Relaxed structures from a DFT study of these cases:
- solid Os(acac)3; molecular crystal, 4 formula units per primitive cell, hypothetical packing copied from the Ru analogue, an ordered model of a disordered crystal
- gaseous Os(acac)3; 4 formula units per primitive cell, hypothetical packing copied from the Ru analogue, an ordered model of a disordered crystal

They can include metastable forms, forms that only their symmetry keeps from distorting, and reference structures, such as a clean host or a free molecule. Many lattices were held, and may come from another functional.

A free molecule (15 C, 21 H, 6 O and 1 Os atoms, net moment 1 μB), relaxed in rev-vdW-DF2:
43
pbc="F F F"
H -0.384 3.798 2.276
H 3.467 -0.299 -2.284
H -2.684 -3.533 -0.255
H -3.54 2.97 1.173
H -2.762 3.732 -0.224
H -2.461 4.377 1.42
H 1.62 3.478 3.398
H 2.792 2.449 2.513
H 1.869 1.765 3.859
H 1.503 2.254 -3.519
H 2.466 2.974 -2.22
H 3.211 1.758 -3.302
H 2.628 -3.413 -1.137
H 4.052 -2.385 -1.483
H 3.529 -2.688 0.204
H -1.508 -2.56 -3.359
H -2.894 -3.368 -2.558
H -3.015 -1.667 -3.104
H -1.312 -3.38 2.908
H -2.8 -2.423 3.004
H -2.775 -3.926 2.03
O -1.595 1.41 0.303
O 0.954 0.828 1.562
O 0.712 1.246 -1.222
O 1.244 -1.415 -0.067
O -1.158 -0.811 -1.428
O -1.063 -1.18 1.449
C -0.351 2.833 1.77
C 2.559 -0.221 -1.686
C -2.093 -2.622 -0.16
C -1.458 2.51 0.957
C 0.747 2.018 2.053
C 1.821 0.964 -1.838
C 2.27 -1.317 -0.858
C -1.828 -1.925 -1.34
C -1.74 -2.234 1.15
C -2.616 3.463 0.834
C 1.811 2.469 3.014
C 2.29 2.041 -2.778
C 3.182 -2.513 -0.827
C -2.349 -2.423 -2.66
C -2.191 -3.049 2.333
Os -0.149 0.013 0.098

A free molecule (15 C, 21 H, 6 O and 1 Os atoms, net moment 3 μB), relaxed in rev-vdW-DF2:
43
pbc="F F F"
H -0.289 3.93 2.114
H 3.443 -0.297 -2.27
H -2.515 -3.688 -0.264
H -3.522 3.118 1.095
H -2.7 3.748 -0.34
H -2.399 4.505 1.257
H 1.741 3.562 3.233
H 2.818 2.39 2.409
H 1.902 1.884 3.837
H 1.553 2.406 -3.329
H 2.436 3.036 -1.929
H 3.256 1.922 -3.066
H 2.342 -3.449 -1.222
H 3.833 -2.535 -1.608
H 3.356 -2.83 0.092
H -1.399 -2.513 -3.344
H -2.71 -3.479 -2.595
H -2.998 -1.79 -3.114
H -1.182 -3.413 2.9
H -2.736 -2.577 3.032
H -2.617 -4.072 2.05
O -1.656 1.41 0.391
O 0.824 0.81 1.665
O 0.701 1.211 -1.105
O 1.137 -1.37 -0.106
O -1.301 -0.768 -1.351
O -1.167 -1.166 1.47
C -0.327 2.918 1.709
C 2.535 -0.219 -1.671
C -2.039 -2.714 -0.149
C -1.454 2.585 0.956
C 0.732 2.062 2.049
C 1.833 0.988 -1.743
C 2.184 -1.335 -0.906
C -1.838 -1.967 -1.32
C -1.746 -2.308 1.154
C -2.574 3.555 0.738
C 1.855 2.513 2.933
C 2.305 2.146 -2.566
C 2.981 -2.602 -0.92
C -2.265 -2.478 -2.662
C -2.096 -3.151 2.342
Os -0.237 0.02 0.156

The crystal (OsC15H21O6, net moment 4 μB), relaxed in rev-vdW-DF2 with the lattice free:
{"group": "P2_1/c", "cell": {"a": 13.782, "b": 7.427, "c": 15.987, "beta": 99.57}, "sites": [["C", "4e", 0.0382, 0.7022, 0.5886], ["C", "4e", 0.0592, 0.2068, 0.4379], ["C", "4e", 0.0698, 0.024, 0.4206], ["C", "4e", 0.1412, 0.1576, 0.7552], ["C", "4e", 0.157, 0.5782, 0.9359], ["C", "4e", 0.159, 0.7324, 0.4033], ["C", "4e", 0.193, 0.2441, 0.6899], ["C", "4e", 0.2252, 0.0763, 0.2013], ["C", "4e", 0.2699, 0.531, 0.6463], ["C", "4e", 0.2956, 0.7243, 0.6671], ["C", "4e", 0.4137, 0.1806, 0.9207], ["C", "4e", 0.4308, 0.6289, 0.8761], ["C", "4e", 0.4374, 0.1134, 0.8376], ["C", "4e", 0.4796, 0.1825, 0.5623], ["C", "4e", 0.49, 0.2346, 0.9858], ["H", "4e", 0.0036, 0.5458, 0.8901], ["H", "4e", 0.0359, 0.6173, 0.645], ["H", "4e", 0.0551, 0.6113, 0.5384], ["H", "4e", 0.0751, 0.2358, 0.7628], ["H", "4e", 0.0844, 0.6785, 0.3834], ["H", "4e", 0.0977, 0.6988, 0.1042], ["H", "4e", 0.1191, 0.0197, 0.7358], ["H", "4e", 0.1893, 0.1545, 0.8176], ["H", "4e", 0.1975, 0.7299, 0.348], ["H", "4e", 0.2003, 0.6433, 0.4516], ["H", "4e", 0.2115, 0.0121, 0.2598], ["H", "4e", 0.2596, 0.7252, 0.2189], ["H", "4e", 0.2744, 0.6903, 0.1108], ["H", "4e", 0.3716, 0.581, 0.9089], ["H", "4e", 0.3756, 0.0348, 0.8037], ["H", "4e", 0.3758, 0.74, 0.6861], ["H", "4e", 0.4027, 0.7468, 0.8378], ["H", "4e", 0.4348, 0.7159, 0.526], ["H", "4e", 0.4487, 0.2281, 0.7963], ["H", "4e", 0.4498, 0.5249, 0.8327], ["H", "4e", 0.4949, 0.5319, 0.6525], ["O", "4e", 0.1297, 0.1864, 0.9728], ["O", "4e", 0.2035, 0.142, 0.6259], ["O", "4e", 0.2406, 0.519, 0.9752], ["O", "4e", 0.2913, 0.022, 0.0736], ["O", "4e", 0.3209, 0.1921, 0.9243], ["O", "4e", 0.396, 0.1458, 0.5874], ["Os", "4e", 0.2643, 0.2287, 0.5275]]}
